Relaxed crystal structures

Cs3PO4 (Imm2), relaxed in r2SCAN:
{"group": "Imm2", "cell": {"a": 6.259, "b": 8.694, "c": 6.585}, "sites": [["Cs", "2a", 0, 0, 0], ["Cs", "4d", 0, 0.2418, 0.4967], ["P", "2b", 0, 0.5, 0.0487], ["O", "4c", 0.2983, 0, 0.6868], ["O", "4d", 0, 0.3528, 0.9155]]}

Cs3PO4 (Imm2), relaxed in PBEsol:
{"group": "Imm2", "cell": {"a": 6.201, "b": 8.604, "c": 6.534}, "sites": [["Cs", "2a", 0, 0, 0], ["Cs", "4d", 0, 0.2419, 0.4979], ["P", "2b", 0, 0.5, 0.049], ["O", "4c", 0.2954, 0, 0.689], ["O", "4d", 0, 0.3504, 0.9142]]}

Cs3PO4 (R3), relaxed in r2SCAN:
{"group": "R3", "cell": {"a": 7.795, "c": 10.273}, "sites": [["Cs", "9b", 0.0054, 0.4507, 0], ["P", "3a", 0, 0, 0.9791], ["O", "3a", 0, 0, 0.1298], ["O", "9b", 0.1545, 0.6834, 0.5937]]}

PbP2O6 (C2), relaxed in r2SCAN:
{"group": "C2", "cell": {"a": 11.169, "b": 4.449, "c": 5.93, "beta": 104.1}, "sites": [["Pb", "2a", 0, 0.43, 0], ["P", "4c", 0.24, -0.0755, 0.3353], ["O", "4c", 0.2373, 0.5785, 0.4117], ["O", "4c", 0.1125, -0.0063, 0.1943], ["O", "4c", 0.3474, -0.0216, 0.2362]]}

Cs3PO4 (R3m), relaxed in PBEsol:
{"group": "R3m", "cell": {"a": 6.189, "c": 15.79}, "sites": [["Cs", "3a", 0, 0, 0.267], ["Cs", "3a", 0, 0, 0.5104], ["Cs", "3a", 0, 0, 0.7583], ["P", "3a", 0, 0, -0.0077], ["O", "3a", 0, 0, 0.091], ["O", "9b", 0.8631, 0.1369, 0.9583]]}

Cs3PO4 (Cm), relaxed in PBEsol:
{"group": "Cm", "cell": {"a": 10.767, "b": 6.194, "c": 6.212, "beta": 122.47}, "sites": [["Cs", "2a", 0.275, 0, 0.824], ["Cs", "2a", 0.5252, 0, 0.5574], ["Cs", "2a", 0.7761, 0, 0.3005], ["P", "2a", -0.0031, 0, 0.0033], ["O", "2a", 0.0647, 0, 0.297], ["O", "2a", 0.825, 0, 0.8617], ["O", "4b", 0.046, 0.2054, 0.9224]]}
